Relaxed structures: Im-3m K(100) on I41/a SrMoO4(001)

1 cell of K(100) on 1 of SrMoO4(001), with [010] along [100]; the film is strained by +1.7% and +1.7% in the plane and −1.9% along its normal. The learned potential PET-MAD placed the film on the substrate, for up to three pairs of terminations. DFT then relaxed up to 6 Å on each side of the interface, with the rest of the substrate held and the rest of the film rigid, and the same atoms of each slab alone.

The interface (K5Mo7O28Sr7), relaxed in r2SCAN+rVV10:
47
Lattice="5.3917 0 0 0 5.3917 0 0 0 46.08" pbc="T T F"
O 4.553 1.185 6.996
O 0.833 4.214 6.994
Mo 5.388 0.002 7.983
Sr 2.691 2.696 7.963
O 1.288 0.849 8.904
O 4.1 4.542 8.903
O 4.12 1.903 9.922
O 1.27 3.488 9.923
Sr 2.694 0 10.889
Mo 5.391 2.695 10.881
O 0.76 1.437 11.869
O 4.63 3.954 11.868
O 3.457 1.424 12.89
O 1.934 3.968 12.89
Sr 0 0 13.87
Mo 2.696 2.696 13.87
O 1.424 1.934 14.85
O 3.968 3.457 14.85
O 3.968 0.761 15.863
O 1.424 4.63 15.863
Mo 2.696 0 16.843
Sr 0 2.696 16.843
O 1.934 1.272 17.823
O 3.457 4.12 17.823
O 4.63 1.272 18.837
O 0.761 4.12 18.837
Mo 0 0 19.817
Sr 2.696 2.696 19.817
O 1.272 0.761 20.797
O 4.12 4.63 20.797
O 4.114 1.92 21.826
O 1.279 3.47 21.827
Mo 0.001 2.694 22.784
Sr 2.697 5.39 22.776
O 0.797 1.434 23.773
O 4.597 3.954 23.773
O 3.497 1.371 24.837
O 1.899 4.017 24.841
Sr 0.001 5.389 25.636
Mo 2.698 2.693 25.743
O 1.461 1.911 26.756
O 3.937 3.471 26.756
K 0 2.687 28.834
K 2.697 5.372 31.398
K 5.391 2.672 33.948
K 2.696 5.363 36.545
K 0 2.671 39.144

The strained slab of Im-3m K(100) alone (K5), relaxed in r2SCAN+rVV10:
5
Lattice="5.3917 0 0 0 5.3917 0 0 0 24" pbc="T T F"
K 0.023 2.656 6.835
K 2.705 5.347 9.455
K 5.389 2.671 11.968
K 2.694 5.361 14.566
K 5.39 2.669 17.165
